Relaxed structures from a DFT study of the reaction Ga* + 2 Zn(CH3)2(g) → [2 Zn in Ga's place, with 1 CH3 adsorbed]* + Ga(CH3)3(g) at a top Ga atom (originally bonded to 3 O) on bare β-Ga2O3(010)

They can include metastable forms and reference structures, such as a clean host or a free molecule. Learned potentials proposed many of the starting structures, and made any amorphous part.

A slab (CGa47H3O72Zn2), relaxed in r2SCAN+rVV10 with the first 40 atoms held:
125
Lattice="11.595 0 0 -2.9132 11.8541 0 0 0 27.5" pbc="T T F"
O 1.456 0.069 6.014
O 7.253 0.069 6.014
O 1.499 3.641 6.036
O 7.296 3.641 6.036
O 4.134 3.983 6
O 9.931 3.983 6
O -1.263 7.878 6
O 4.535 7.878 6
O 1.372 8.219 6.035
O 7.17 8.219 6.035
O 1.416 11.791 6.014
O 7.213 11.791 6.014
Ga 1.415 1.8 6.404
Ga 7.213 1.8 6.404
Ga -0.049 4.481 6.366
Ga 5.748 4.481 6.366
Ga 2.92 7.38 6.366
Ga 8.718 7.38 6.366
Ga 1.456 10.06 6.404
Ga 7.253 10.06 6.404
Ga 4.34 0.983 7.488
Ga 10.137 0.983 7.488
Ga 3.006 4.064 7.471
Ga 8.803 4.064 7.471
Ga -0.135 7.796 7.471
Ga 5.663 7.796 7.471
Ga -1.469 10.877 7.488
Ga 4.329 10.877 7.488
O 0.099 5.854 7.574
O 5.896 5.854 7.574
O 2.772 6.006 7.574
O 8.57 6.006 7.574
O 0.068 2.008 7.723
O 5.866 2.008 7.723
O 2.818 2.07 7.684
O 8.616 2.07 7.684
O 0.053 9.79 7.684
O 5.85 9.79 7.684
O 2.803 9.852 7.722
O 8.6 9.852 7.722
O 4.196 4.122 9.048
O 10.002 4.09 9.039
O 7.271 0.006 9.094
O 1.576 3.897 9.096
O 7.36 3.899 9.144
O -1.328 7.773 9.096
O 4.498 7.756 9.058
O 1.289 7.968 9.141
O -1.415 11.822 9.119
O 1.368 11.843 9.082
O 7.194 11.85 9.094
Ga 1.319 1.891 9.22
Ga 0.029 4.923 9.179
Ga 5.82 4.954 9.215
Ga 8.653 6.895 9.223
Ga 2.862 6.953 9.187
O 7.127 7.972 9.161
Ga 1.54 9.941 9.185
Ga 7.123 1.91 9.259
Ga 7.367 9.948 9.291
Ga 8.848 3.959 10.527
Ga 3.019 4.073 10.519
Ga 4.258 1.031 10.581
Ga 10.101 1.022 10.6
O 2.757 2.113 10.599
O 8.577 2.071 10.568
Ga -0.167 7.803 10.597
Ga 5.651 7.867 10.563
O 2.837 9.888 10.61
Ga 4.412 10.893 10.642
O 0.102 1.939 10.696
O 5.841 1.939 10.689
O 0.006 5.899 10.719
O 2.786 5.975 10.717
O 5.891 5.953 10.746
O 0.138 9.754 10.698
O 5.903 9.795 10.652
Ga -1.436 10.813 10.668
O 8.653 5.869 10.754
O 8.534 10 10.806
O 4.246 4.024 12.031
Ga 1.688 9.977 12.043
O 1.632 0.073 12.098
O 10.008 3.763 12.116
O 1.487 3.865 12.072
O 4.405 7.937 12.099
O 1.34 11.84 12.094
O 7.24 0.014 12.212
O 9.983 0.112 12.234
Ga 1.38 1.944 12.174
O -1.312 7.852 12.196
O 7.251 8.049 12.203
Ga -0.08 4.841 12.254
Ga 2.902 6.887 12.347
Ga 8.695 6.88 12.346
O 1.337 8.014 12.296
Ga 6.613 1.797 12.421
O 7.169 3.679 12.366
Ga 5.791 4.981 12.36
Ga 7.473 10.021 12.499
Ga 2.933 4.1 13.365
Ga 5.781 7.801 13.413
Ga 10.11 1.452 13.483
Ga 8.671 4.048 13.487
Ga -0.051 7.476 13.531
O 2.755 2.286 13.62
Zn 4.264 10.5 13.566
Ga 4.002 0.924 13.724
O 0.279 1.462 13.835
O 0.002 5.724 13.796
O 2.851 5.827 13.808
O 8.685 5.801 13.787
O 5.802 6.063 13.805
O 5.899 9.605 13.798
O 2.428 9.989 13.798
Ga -1.795 11.576 13.85
O 5.628 1.643 13.943
O 8.72 10.169 13.867
O 8.806 2.377 14.22
O -0.062 11.53 14.627
Zn 0.807 9.843 14.718
H -1.49 8.799 15.265
C -0.494 8.364 15.372
H -0.573 7.316 15.683
H -0.011 8.789 16.274
